Relaxed point defects in B3C3N2 (P-6m2)

Each is one defect in a periodic cell, named by the atoms that it adds and removes. Nearby atoms may have rearranged, and its site needn't be the most stable one. Unless it was free, the lattice is the bulk crystal's, which may come from another functional.

One N vacancy (B48C48N31), relaxed in r2SCAN:
127
Lattice="5.0766 8.7929 0 5.0766 -8.7929 0 0 0 -14.011" pbc="T T T"
C 5.088 -7.399 -13.953
B 5.088 -5.868 -13.968
C 3.763 -5.103 -13.986
C 6.414 -5.103 -13.953
C 3.762 -3.703 -13.993
C 6.414 -3.703 -13.967
C 2.55 -3.003 -13.999
C 7.626 -3.003 -13.975
B 5.088 -2.938 -13.992
B 2.55 -1.472 -13.991
B 7.626 -1.472 -13.991
C 5.088 -1.407 -13.991
C 1.225 -0.707 -13.967
C 3.876 -0.707 -13.983
C 6.301 -0.707 -13.992
C 8.952 -0.707 -13.975
C 1.224 0.693 -13.95
C 3.875 0.694 -13.974
C 6.301 0.693 -13.991
C 8.952 0.694 -13.967
C 5.088 1.393 -13.983
B 2.55 1.459 -13.961
B 7.626 1.459 -13.992
B 5.089 2.924 -13.991
C 2.55 2.989 -13.95
C 7.627 2.99 -13.993
C 3.763 3.69 -13.967
C 6.414 3.69 -13.999
C 3.763 5.09 -13.976
C 6.414 5.09 -14
B 5.089 5.855 -13.995
C 5.088 7.386 -13.976
N 3.854 -6.611 -10.508
B 5.064 -5.855 -10.508
N 2.565 -4.412 -10.508
N 5.114 -4.428 -10.508
B 3.823 -3.678 -10.508
B 6.372 -3.67 -10.508
N 1.295 -2.21 -10.508
N 3.831 -2.213 -10.508
N 6.371 -2.216 -10.508
B 2.56 -1.487 -10.508
B 5.1 -1.479 -10.508
B 7.641 -1.481 -10.508
N 0.033 0.004 -10.508
N 2.555 0.004 -10.508
N 5.099 -0.013 -10.508
N 7.643 -0.013 -10.508
B 1.293 0.672 -10.508
B 3.841 0.713 -10.508
B 6.369 0.719 -10.508
B 8.903 0.713 -10.508
N 3.812 2.181 -10.508
N 6.371 2.185 -10.508
B 2.602 2.941 -10.508
B 5.106 2.923 -10.508
B 7.635 2.924 -10.508
N 2.551 4.366 -10.508
N 5.1 4.381 -10.508
B 3.839 5.115 -10.508
B 6.372 5.114 -10.508
N 3.833 6.58 -10.508
B 5.105 7.307 -10.508
C 5.088 -7.399 -7.064
C 6.414 -5.103 -7.064
C 1.224 0.693 -7.066
B 2.55 1.459 -7.055
C 2.55 2.989 -7.066
B 5.088 -5.868 -7.048
C 3.763 -5.103 -7.03
C 3.762 -3.703 -7.024
C 6.414 -3.703 -7.049
C 2.55 -3.003 -7.018
C 7.626 -3.003 -7.042
B 5.088 -2.938 -7.025
B 2.55 -1.472 -7.025
B 7.626 -1.472 -7.025
C 5.088 -1.407 -7.025
C 1.225 -0.707 -7.049
C 3.876 -0.707 -7.033
C 6.301 -0.707 -7.025
C 8.952 -0.707 -7.042
C 3.875 0.694 -7.042
C 6.301 0.693 -7.025
C 8.952 0.694 -7.049
C 5.088 1.393 -7.033
B 7.626 1.459 -7.025
B 5.089 2.924 -7.025
C 7.627 2.99 -7.024
C 3.763 3.69 -7.049
C 6.414 3.69 -7.018
C 3.763 5.09 -7.04
C 6.414 5.09 -7.017
B 5.089 5.855 -7.022
C 5.088 7.386 -7.04
N 6.313 -6.576 -3.503
B 5.044 -5.843 -3.503
N 5.045 -4.378 -3.503
N 7.583 -4.378 -3.503
B 3.774 -3.646 -3.503
B 6.315 -3.646 -3.503
N 3.775 -2.18 -3.503
N 6.314 -2.18 -3.503
N 8.852 -2.18 -3.503
B 2.506 -1.447 -3.503
B 5.044 -1.446 -3.503
B 7.583 -1.447 -3.503
N 2.506 0.018 -3.503
N 5.044 0.019 -3.503
N 7.583 0.019 -3.503
N 10.121 0.019 -3.503
B 1.236 0.751 -3.503
B 3.776 0.751 -3.503
B 6.312 0.751 -3.503
B 8.853 0.751 -3.503
N 3.775 2.217 -3.503
N 6.313 2.217 -3.503
N 8.852 2.217 -3.503
B 5.045 2.949 -3.503
B 2.506 2.951 -3.503
B 7.583 2.951 -3.503
N 5.044 4.415 -3.503
N 7.583 4.415 -3.503
B 3.774 5.147 -3.503
B 6.315 5.147 -3.503
N 6.314 6.613 -3.503
B 5.045 7.347 -3.503
